Relaxed surfaces of Cu2Ga2Se3S (C2)

Miller indices refer to the conventional cell with roughly a = 12.3 Å, b = 5.6 Å, c = 5.6 Å, beta = 116.6°. A slab's termination, or an adsorbate's site, needn't be the most stable one. Unless it was free, the lattice is the bulk crystal's, which may come from another functional.

A (11-1) slab (6 Cu, 6 Ga, 3 S and 9 Se atoms), relaxed in r2SCAN with the first 8 atoms held:
24
Lattice="6.716 0 0 -2.1819 6.3791 0 0 0 23.9854" pbc="T T F"
Ga 1.672 0.056 10.983
Se 3.948 0.868 11.048
Se -0.527 4.013 10.997
Cu 3.893 3.287 11.144
Se 0.556 0.831 12.997
Ga 0.627 3.259 12.983
S 2.82 4.016 13.002
Cu 2.85 6.282 12.975
Se -0.41 4.089 6.768
Se 4.01 0.817 7.072
Ga 4.448 3.089 7.671
Cu -0.272 6.216 7.716
Cu 0.381 3.174 8.84
Ga 5.089 0.016 9.062
S 0.539 0.869 9.122
Se 2.763 3.978 9.109
Se 3.818 0.78 14.913
Ga 3.913 3.199 14.897
Se -0.547 4.093 14.932
Cu 1.413 0.161 15.209
Cu 0.842 2.858 16.384
Ga 3.311 6.279 16.362
Se 2.894 3.986 16.931
S 0.57 0.838 17.182

A (101) slab (12 Cu, 12 Ga, 6 S and 18 Se atoms), relaxed in r2SCAN:
48
Lattice="5.5427 0 0 0 15.511 0 0 0 24.1275" pbc="T T F"
Se 4.002 0.015 6.793
Se 4.025 3.994 7.006
S 4.159 11.706 7.066
Se 4.076 7.824 7.152
Cu 5.015 1.946 7.639
Ga 5.067 13.714 7.69
Cu 5.211 5.834 7.843
Ga 5.103 9.828 7.835
Cu 3.117 0.134 9.013
Ga 2.796 3.945 8.991
Cu 2.876 11.728 8.953
Se 1.396 1.931 9.058
Se 1.413 13.686 9.145
S 1.4 5.835 9.198
Ga 2.719 7.681 9.163
Se 1.441 9.794 9.247
S 4.181 0.078 11.035
Ga 5.526 2.01 11.015
Cu 0.02 5.851 10.996
Se 4.171 11.713 11.032
Se 4.093 3.946 11.09
Se 4.157 7.838 11.119
Ga 5.539 13.721 11.132
Cu 0.067 9.77 11.257
Cu 2.838 0.088 12.871
Se 1.386 2.02 13.009
Se 1.322 5.912 13.038
Ga 2.768 11.648 12.996
Cu 2.791 4.007 13.131
Ga 2.755 7.848 13.112
S 1.41 9.78 13.092
Se 1.4 13.655 13.096
Se 4.212 0.064 14.88
S 4.171 4.023 14.93
Ga 5.49 2.177 14.965
Se 4.184 11.683 14.982
Ga 0.024 5.913 15.136
Se 4.167 7.926 15.069
Cu 0.346 9.724 15.114
Cu 0.105 13.641 15.175
Ga 2.332 0.03 16.293
Cu 2.44 4.024 16.285
Ga 2.296 11.655 16.438
Cu 2.244 7.911 16.488
Se 1.305 2.034 16.975
Se 1.253 5.864 17.122
S 1.388 13.663 17.061
Se 1.23 9.843 17.335

A (11-1) slab (6 Cu, 6 Ga, 3 S and 9 Se atoms), relaxed in r2SCAN with the first 8 atoms held:
24
Lattice="6.716 0 0 -2.1819 6.3791 0 0 0 24.0477" pbc="T T F"
Se 0.556 0.831 11.005
Ga 0.627 3.259 10.991
S 2.82 4.016 11.01
Cu 2.85 6.282 10.983
Se 3.902 0.823 12.918
Ga 3.918 3.245 12.904
Se -0.521 4.057 12.969
Cu 1.606 0.097 13.065
Se 2.906 3.963 6.741
S 0.608 0.772 7.16
Cu 0.99 2.951 7.594
Ga 3.199 6.062 7.646
Ga 1.734 0.057 9.01
Cu 3.71 3.502 8.95
Se -0.565 4.021 9.031
Se 3.959 0.966 9.061
Ga 5.095 0.084 14.911
S 0.539 0.925 14.907
Se 2.748 4.036 14.862
Cu 0.384 3.266 15.115
Cu 4.331 3.071 16.296
Ga -0.264 6.105 16.264
Se 3.957 0.809 16.9
Se -0.499 4.021 17.215

A (110) slab (6 Cu, 6 Ga, 3 S and 9 Se atoms), relaxed in r2SCAN with the first 10 atoms held:
24
Lattice="5.5254 0 0 -2.7311 6.1356 0 0 0 28.2699" pbc="T T F"
Se 0 1.851 11.31
Cu -1.462 3.653 12.015
Se -0.02 5.53 12.524
Cu 1.462 1.352 13.18
S 2.763 3.106 13.789
Ga 1.42 4.909 14.364
Se 0.02 0.651 14.995
Ga 4.106 2.501 15.583
Se 0 4.354 16.255
Cu 1.269 0.021 16.96
Se 0.31 3.074 7.261
Cu 4.168 1.73 7.909
Cu -0.95 4.59 8.536
S 2.681 0.541 8.89
Ga 1.304 2.417 9.323
Se 2.787 4.249 10.038
Ga 1.389 6.134 10.649
Se 2.718 1.912 17.474
Cu 1.346 3.782 18.21
S 2.664 5.595 18.645
Ga 4.145 1.342 19.361
Ga -1.052 5.178 19.909
Se 0.049 3.117 20.129
Se 2.711 0.706 21.142

A (20-1) slab (6 Cu, 6 Ga, 3 S and 9 Se atoms), relaxed in r2SCAN with the first 10 atoms held:
24
Lattice="5.5427 0 0 -2.7714 6.146 0 0 0 28.2769" pbc="T T F"
Se 1.3 4.938 11.364
Cu -0.002 2.996 11.991
S 1.333 1.256 12.564
Cu 2.769 5.662 13.136
Se -1.471 3.72 13.763
Ga 2.661 1.847 14.373
Se 4.097 0 15.024
Ga -0.111 4.299 15.675
Se 1.3 2.426 16.286
Cu -0.002 0.484 16.913
S 1.624 3.682 7.433
Cu 0.026 4.981 7.913
Cu 0.238 2.399 8.571
Se 1.204 0.145 8.842
Ga 2.57 4.343 9.371
Se 4.05 2.534 10.132
Ga 2.649 0.641 10.749
S -1.43 4.882 17.484
Cu 2.703 3.211 18.109
Se 3.981 1.192 18.613
Ga -0.124 5.383 19.353
Ga 0.29 1.587 20.001
Se 1.387 3.664 20.086
Se -1.479 6.026 21.189
